Relaxed structures: Pmn21 Ag3AsS4(010) on Cmc21 Rb2Se3(110)

1 cell of Ag3AsS4(010) on 1 of Rb2Se3(110), with [001] along [1-10]; the film is strained by +2.0% and +1.7% in the plane and −2.1% along its normal. The learned potential PET-MAD placed the film on the substrate, for up to three pairs of terminations. DFT then relaxed up to 6 Å on each side of the interface, with the rest of the substrate held and the rest of the film rigid, and the same atoms of each slab alone.

The interface (24 Ag, 8 As, 16 Rb, 32 S and 24 Se atoms), relaxed in r2SCAN+rVV10:
104
Lattice="6.6706 0 0 0 7.8804 0 0 0 64.8" pbc="T T F"
Se 2.038 0.954 6.665
Rb 5.361 0.151 6.821
Se 0.811 2.461 8.016
Se 5.128 5.167 8.838
Rb 1.753 6.047 8.769
Se 0.154 1.2 9.928
Rb 3.538 2.198 9.948
Se 4.53 6.537 10.705
Se 2.99 5.165 11.928
Rb 6.354 3.94 12.05
Rb 1.05 0 13.036
Se 4.414 1.224 13.158
Se 2.891 2.616 14.364
Rb 3.892 6.161 15.087
Se 0.61 5.165 15.226
Se 2.225 1.224 16.19
Rb 5.613 2.221 16.329
Se 6.615 6.556 17.052
Se 5.091 5.165 18.259
Rb 1.785 3.94 18.381
Rb 3.151 0 19.367
Se 6.515 1.224 19.489
Se 4.992 2.616 20.695
Rb 5.993 6.161 21.418
Se 2.711 5.165 21.557
Se 4.327 1.224 22.521
Rb 1.044 2.221 22.66
Se 2.045 6.556 23.383
Se 0.522 5.165 24.59
Rb 3.886 3.94 24.712
Rb 5.252 0 25.698
Se 1.946 1.224 25.82
Se 0.415 2.594 27.048
Se 4.803 5.104 27.725
Rb 1.443 6.157 27.754
Se 6.393 1.153 28.831
Rb 3.066 1.954 29.201
Se 4.296 6.464 29.585
Rb 6.372 4.119 30.681
Se 3.135 4.904 30.99
S 1.334 7.096 32.697
S 1.385 2.746 32.977
Ag 3.721 6.524 33.15
Ag 3.744 2.852 33.657
S 5.086 0.764 33.819
As 0.635 0.893 33.915
Ag 0.987 5.063 34.145
S 5.003 4.842 34.522
S 1.499 0.832 35.945
Ag 4.111 0.917 36.204
S 1.87 4.782 36.51
As 4.063 4.843 36.506
Ag 0.538 2.707 37.289
Ag 0.546 6.823 37.291
S 4.74 3.042 37.566
S 4.742 6.639 37.56
S 1.405 2.697 39.71
S 1.405 6.98 39.71
Ag 3.865 3.029 39.983
Ag 3.875 6.652 39.978
S 5.178 0.9 40.737
As 0.698 0.898 40.773
Ag 0.863 4.84 41.009
S 4.935 4.839 41.324
S 1.599 0.901 42.772
Ag 4.2 0.902 43.087
As 4.033 4.839 43.323
S 1.843 4.84 43.359
Ag 0.535 2.713 44.117
Ag 0.535 6.967 44.111
S 4.74 3.042 44.39
S 4.742 6.639 44.383
S 1.405 2.697 46.533
S 1.405 6.98 46.533
Ag 3.865 3.029 46.807
Ag 3.875 6.652 46.801
As 0.698 0.898 47.597
S 5.178 0.9 47.561
Ag 0.863 4.84 47.832
S 4.935 4.839 48.148
S 1.599 0.901 49.595
Ag 4.2 0.902 49.911
As 4.033 4.839 50.146
S 1.843 4.84 50.182
Ag 0.535 2.713 50.941
Ag 0.535 6.967 50.935
S 4.74 3.042 51.213
S 4.742 6.639 51.207
S 1.405 2.697 53.357
S 1.405 6.98 53.357
Ag 3.865 3.029 53.63
Ag 3.875 6.652 53.625
As 0.694 0.898 54.394
S 5.17 0.899 54.354
Ag 0.811 4.836 54.792
S 4.876 4.84 55.015
S 1.628 0.902 56.384
Ag 4.329 0.919 56.78
As 4.017 4.851 57.063
Ag 0.265 2.79 57.228
S 1.819 4.832 57.166
Ag 0.282 6.872 57.219
S 4.699 3.072 58.145
S 4.703 6.636 58.129

The strained slab of Pmn21 Ag3AsS4(010) alone (24 Ag, 8 As and 32 S atoms), relaxed in r2SCAN+rVV10:
64
Lattice="6.6706 0 0 0 7.8804 0 0 0 38.4" pbc="T T F"
S 1.406 6.991 6.542
S 1.405 2.691 6.552
Ag 3.661 2.9 7.447
Ag 3.651 6.743 7.446
S 5.205 0.884 7.549
As 0.739 0.898 7.625
Ag 1.022 4.846 7.862
S 5.018 4.829 8.265
S 1.585 0.891 9.676
Ag 4.177 0.894 9.9
S 1.895 4.829 10.284
As 4.089 4.83 10.261
Ag 0.581 2.744 11.027
Ag 0.583 6.917 11.025
S 4.784 3.033 11.309
S 4.786 6.63 11.303
S 1.449 2.688 13.453
S 1.449 6.971 13.453
Ag 3.909 3.02 13.727
Ag 3.918 6.643 13.721
As 0.742 0.889 14.516
S 5.222 0.891 14.481
Ag 0.907 4.83 14.752
S 4.979 4.83 15.067
S 1.643 0.892 16.515
Ag 4.244 0.893 16.83
S 1.887 4.83 17.102
As 4.077 4.83 17.066
Ag 0.579 2.704 17.86
Ag 0.579 6.958 17.855
S 4.784 3.033 18.133
S 4.786 6.63 18.127
S 1.449 2.688 20.277
S 1.449 6.971 20.277
Ag 3.918 6.643 20.544
Ag 3.909 3.02 20.55
As 0.742 0.889 21.34
S 5.222 0.891 21.304
Ag 0.907 4.83 21.576
S 4.979 4.83 21.891
S 1.643 0.892 23.338
Ag 4.244 0.893 23.654
S 1.887 4.83 23.926
As 4.077 4.83 23.89
Ag 0.579 2.704 24.684
Ag 0.579 6.958 24.678
S 4.784 3.033 24.956
S 4.786 6.63 24.95
S 1.449 2.688 27.1
S 1.449 6.971 27.1
Ag 3.909 3.02 27.374
Ag 3.918 6.643 27.368
As 0.737 0.889 28.137
S 5.214 0.89 28.097
Ag 0.855 4.827 28.535
S 4.92 4.83 28.758
S 1.672 0.892 30.127
Ag 4.373 0.91 30.523
As 4.06 4.842 30.806
S 1.862 4.823 30.909
Ag 0.308 2.78 30.971
Ag 0.325 6.863 30.962
S 4.742 3.062 31.888
S 4.747 6.627 31.872
